Relaxed surfaces of LaThNiN (Cmcm)

Miller indices refer to the conventional cell with roughly a = 3.7 Å, b = 22.2 Å, c = 3.7 Å. A slab's termination, or an adsorbate's site, needn't be the most stable one. Unless it was free, the lattice is the bulk crystal's, which may come from another functional.

A (010) slab (2 La, 2 N, 2 Ni and 2 Th atoms), relaxed in LDA with the first 4 atoms held:
8
Lattice="3.636 0 0 0 3.6443 0 0 0 24.1999" pbc="T T F"
N 1.818 0.911 10.249
Th 0 2.733 10.297
La 1.818 0.911 12.836
Ni 0 2.733 13.857
Th 1.818 0.911 7.871
N 0 2.733 7.852
Ni 0 0.911 15.375
La 1.818 2.733 16.313

A (111) slab (10 La, 10 N, 10 Ni and 10 Th atoms), relaxed in LDA:
40
Lattice="5.1479 0 0 1.284 11.1728 0 0 0 26.9728" pbc="T T F"
La 3.203 2.082 7.739
Ni 0.682 1.284 7.952
Th 0.631 4.517 8.413
N 3.195 4.546 8.398
La 5.792 9.519 8.559
Th 3.206 6.903 8.677
N 5.772 6.87 8.661
Ni 3.166 10.499 8.747
Ni 3.26 0.687 10.14
La 0.669 1.616 10.516
N 0.643 4.262 10.749
Th 3.219 4.175 10.887
N 3.221 6.667 11.016
Th 5.795 6.722 11.166
La 3.229 9.276 11.303
Ni 5.773 10.153 11.34
Ni 0.596 0.316 12.925
La 3.214 1.356 13.009
Th 0.649 3.902 13.345
N 3.224 3.908 13.352
Th 3.226 6.381 13.628
N 5.8 6.375 13.621
La 5.809 8.928 13.963
Ni 3.28 9.967 14.048
Ni 3.25 0.13 15.632
La 0.647 1.007 15.67
Th 3.229 3.562 15.807
N 0.654 3.616 15.957
Th 5.804 6.108 16.086
N 3.232 6.021 16.224
La 3.207 8.668 16.457
Ni 5.764 9.596 16.832
Ni 1.993 10.957 18.225
Th 0.669 3.38 18.296
N 3.252 3.413 18.312
La 3.232 0.764 18.414
N 0.681 5.737 18.575
Th 3.244 5.766 18.559
Ni 3.194 9 19.02
La 5.821 8.201 19.234

A (130) slab (8 La, 8 N, 8 Ni and 8 Th atoms), relaxed in LDA:
32
Lattice="3.6443 0 0 0 12.3661 0 0 0 28.1539" pbc="T T F"
Th 2.733 6.611 8.091
La 0.911 3.47 8.19
Ni 0.911 0.526 8.957
N 2.733 8.389 9.314
Ni 2.733 1.947 9.386
N 0.911 5.75 9.441
La 2.733 10.918 9.61
Th 0.911 7.862 10.822
Th 2.733 4.776 11.113
La 0.911 1.61 11.469
Ni 0.911 10.806 11.743
N 2.733 6.979 12.356
Ni 2.733 12.094 12.547
N 0.911 3.972 12.711
La 2.733 9.266 13.483
Th 0.911 6.109 13.9
Th 2.733 3.05 14.254
La 0.911 12.259 14.67
N 2.733 5.187 15.442
Ni 0.911 9.431 15.607
N 0.911 2.18 15.798
Ni 2.733 10.719 16.41
La 2.733 7.549 16.685
Th 0.911 4.383 17.041
Th 2.733 1.297 17.332
La 0.911 10.607 18.544
N 2.733 3.409 18.713
N 0.911 0.77 18.839
Ni 0.911 7.212 18.768
Ni 2.733 8.633 19.197
La 2.733 5.689 19.964
Th 0.911 2.548 20.062

A (101) slab (16 La, 16 N, 16 Ni and 16 Th atoms), relaxed in LDA with the first 32 atoms held:
64
Lattice="5.1479 0 0 0 22.1968 0 0 0 24.6489" pbc="T T F"
Ni 3.219 0.751 10.394
La 0.645 1.772 10.394
Th 3.219 4.311 10.394
N 0.645 4.358 10.394
N 3.219 6.74 10.394
Th 0.645 6.788 10.394
La 3.219 9.326 10.394
Ni 0.645 10.348 10.394
Ni 1.935 11.849 11.681
La 4.509 12.87 11.681
Th 1.935 15.409 11.681
N 4.509 15.457 11.681
N 1.935 17.838 11.681
Th 4.509 17.886 11.681
La 1.935 20.425 11.681
Ni 4.509 21.446 11.681
Ni 0.651 0.751 12.968
La 3.225 1.772 12.968
Th 0.651 4.311 12.968
N 3.225 4.358 12.968
N 0.651 6.74 12.968
Th 3.225 6.788 12.968
La 0.651 9.326 12.968
Ni 3.225 10.348 12.968
Ni 4.515 11.849 14.255
La 1.941 12.87 14.255
Th 4.515 15.409 14.255
N 1.941 15.457 14.255
N 4.515 17.838 14.255
Th 1.941 17.886 14.255
La 4.515 20.425 14.255
Ni 1.941 21.446 14.255
La 3.212 1.831 7.631
La 0.638 9.267 7.631
Ni 0.702 1.077 7.885
N 3.192 4.346 7.906
N 0.618 6.752 7.906
Ni 3.276 10.021 7.885
Th 0.631 4.353 7.965
Th 3.205 6.745 7.965
Ni 4.48 11.798 9.009
La 1.944 12.816 8.969
La 4.518 20.479 8.969
Ni 1.906 21.497 9.009
Th 4.504 15.45 9.249
N 1.921 15.501 9.187
Th 1.93 17.845 9.249
N 4.495 17.795 9.187
Th 3.23 4.351 15.4
Th 0.656 6.747 15.4
N 0.664 4.402 15.461
N 3.238 6.696 15.461
Ni 3.254 0.7 15.64
Ni 0.68 10.398 15.64
La 0.641 1.718 15.68
La 3.215 9.381 15.68
N 4.542 15.445 16.743
Th 1.955 15.452 16.684
Th 4.529 17.843 16.684
N 1.968 17.85 16.743
Ni 1.884 12.176 16.764
Ni 4.458 21.12 16.764
La 4.522 12.93 17.017
La 1.948 20.365 17.017
